Relaxed structures from a DFT study of a recoiling N atom in Si3N4; β-Si3N4 structure, off the threefold axes, bonded to 3 Si, 182-atom cell at 0 K, 55° from pointing at a bonded neighbour, on a line that passes 0.5 Å from the N atom 4.1 Å ahead

They can include metastable forms, forms that only their symmetry keeps from distorting, and reference structures, such as a clean host or a free molecule. Many lattices were held, and may come from another functional. Learned potentials proposed many of the starting structures, and made any amorphous part.

A supercell after a recoil (104 N and 78 Si atoms), relaxed in r2SCAN:
182
Lattice="11.4032 6.5836 0 11.4032 -6.5836 2.9051 7.6021 0 -11.6204" pbc="T T T"
N 12.729 -0.227 -10.894
Si 9.964 1.117 -10.891
Si 12.957 1.493 -10.895
N 11.344 2.145 -10.88
N 16.16 2.147 -10.909
Si 18.699 4.047 -10.859
N 20.419 4.485 -10.923
N 18.317 5.506 -9.873
Si 20.336 -1.192 -9.455
N 17.564 0.184 -9.455
Si 15.389 2.686 -9.451
N 15.184 4.397 -9.477
Si 16.606 5.49 -9.511
N 11.346 -2.193 -9.427
N 14.129 -2.175 -9.446
N 18.955 -2.236 -9.435
Si 9.721 -1.659 -9.445
Si 17.367 -1.54 -9.445
Si 12.736 -1.169 -9.444
N 21.373 1.949 -9.435
N 13.792 1.952 -9.445
Si 22.959 2.645 -9.44
N 17.839 4.071 -9.257
N 27.663 -0.155 -8.091
Si 16.673 -5.075 -8.026
N 19.951 -4.484 -7.981
N 15.106 -4.367 -7.999
Si 14.926 -2.667 -7.988
Si 22.539 -2.705 -7.993
N 16.519 -1.984 -7.996
N 24.12 -2.012 -7.996
N 20.389 -0.269 -7.993
N 12.731 -0.226 -7.994
Si 9.965 1.117 -8.013
Si 17.569 1.097 -7.984
Si 25.168 1.125 -7.998
Si 20.573 1.446 -7.977
Si 12.958 1.494 -7.998
N 11.346 2.145 -8.015
N 16.175 2.131 -7.99
N 23.766 2.164 -7.992
N 20.319 4.558 -7.971
N 16.518 6.35 -7.979
N 18.983 2.086 -7.904
Si 18.757 3.778 -7.859
N 17.531 -4.651 -6.564
Si 19.117 -3.968 -6.552
Si 24.988 -1.547 -6.554
N 9.935 0.166 -6.558
N 11.347 -2.224 -6.531
N 14.129 -2.171 -6.534
N 18.942 -2.25 -6.543
N 21.725 -2.231 -6.541
Si 9.762 -1.557 -6.52
Si 17.352 -1.561 -6.535
Si 12.719 -1.174 -6.532
Si 20.326 -1.211 -6.543
N 17.532 0.157 -6.526
N 25.096 0.184 -6.541
N 13.777 1.932 -6.54
N 21.394 1.924 -6.529
Si 15.368 2.634 -6.54
Si 22.969 2.643 -6.532
N 15.151 4.345 -6.542
N 17.936 4.362 -6.469
Si 13.563 5.026 -6.548
Si 16.53 5.389 -6.55
Si 16.719 -5.107 -5.093
N 19.946 -4.491 -5.117
N 12.371 -4.423 -5.079
N 15.133 -4.417 -5.09
Si 14.929 -2.703 -5.086
Si 22.549 -2.705 -5.099
N 8.925 -2.003 -5.071
N 16.519 -2.013 -5.085
N 24.138 -2.02 -5.1
N 20.358 -0.251 -5.099
N 5.154 -0.245 -5.087
N 12.743 -0.231 -5.081
Si 9.969 1.124 -5.093
Si 17.572 1.114 -5.079
Si 25.16 1.12 -5.089
Si 12.938 1.49 -5.086
Si 20.546 1.475 -5.083
N 8.56 2.129 -5.1
N 16.17 2.134 -5.084
N 11.346 2.163 -5.105
N 18.956 2.155 -5.057
Si 11.138 3.879 -5.093
N 12.723 4.577 -5.095
Si 18.743 3.872 -5.032
N 18.953 -2.247 -3.654
N 17.564 -4.65 -3.642
Si 19.148 -3.965 -3.643
Si 11.56 -3.938 -3.629
N 11.348 -2.223 -3.623
N 14.126 -2.2 -3.634
N 21.734 -2.221 -3.649
Si 17.358 -1.564 -3.636
Si 9.761 -1.545 -3.62
Si 5.124 -1.187 -3.632
Si 12.726 -1.18 -3.628
Si 20.33 -1.199 -3.648
N 9.941 0.178 -3.639
N 17.545 0.162 -3.629
N 25.125 0.169 -3.635
N 6.166 1.935 -3.641
N 13.774 1.94 -3.636
N 21.383 1.931 -3.635
Si 7.751 2.638 -3.644
Si 15.361 2.639 -3.636
N 10.327 4.379 -3.648
N 15.148 4.355 -3.637
N 17.931 4.378 -3.599
Si 13.553 5.026 -3.639
Si 13.76 -5.465 -2.182
Si 16.732 -5.105 -2.187
N 12.366 -4.436 -2.177
N 15.142 -4.425 -2.184
Si 7.344 -2.705 -2.158
Si 14.931 -2.707 -2.184
N 8.925 -1.993 -2.17
N 16.518 -2.008 -2.186
N 5.154 -0.235 -2.182
N 12.755 -0.228 -2.18
N 20.358 -0.243 -2.204
Si 9.966 1.131 -2.184
Si 17.57 1.118 -2.181
Si 5.335 1.487 -2.186
Si 12.935 1.498 -2.181
Si 20.543 1.482 -2.187
N 8.557 2.139 -2.193
N 16.171 2.14 -2.186
N 11.343 2.173 -2.193
N 18.952 2.161 -2.171
Si 11.118 3.889 -2.175
N 12.72 4.579 -2.184
N 18.943 -2.23 -0.754
Si 20.324 -1.19 -0.751
N 10.287 4.411 -0.754
N 15.176 4.356 -0.75
N 13.733 -6.415 -0.727
N 9.973 -4.642 -0.737
Si 11.556 -3.935 -0.727
N 6.54 -2.19 -0.714
N 11.349 -2.218 -0.717
N 14.121 -2.208 -0.732
Si 17.352 -1.553 -0.734
Si 9.76 -1.532 -0.72
Si 5.137 -1.18 -0.732
Si 12.727 -1.171 -0.724
N 2.332 0.157 -0.715
N 9.948 0.19 -0.727
N 17.524 0.175 -0.728
N 6.168 1.934 -0.733
N 13.779 1.942 -0.733
Si 7.754 2.648 -0.739
Si 15.362 2.64 -0.737
Si 13.587 5.007 -0.747
Si 13.763 -5.468 0.726
N 12.361 -4.45 0.727
N 15.142 -4.43 0.727
Si 7.341 -2.697 0.733
Si 14.932 -2.714 0.714
N 8.925 -1.994 0.729
N 16.509 -2.007 0.711
N 12.756 -0.216 0.729
N 20.327 -0.227 0.679
Si 17.552 1.128 0.723
Si 9.991 1.17 0.718
Si 12.91 1.532 0.721
Si 20.528 1.489 0.706
N 11.344 2.239 0.704
N 16.166 2.172 0.724
N 18.938 2.17 0.728
N 18.918 -2.231 2.132
Si 20.27 -1.155 2.145
N 9.958 -4.643 2.163
Si 11.543 -3.956 2.171
N 14.126 -2.228 2.171
Si 17.336 -1.546 2.164
N 17.473 0.182 2.164
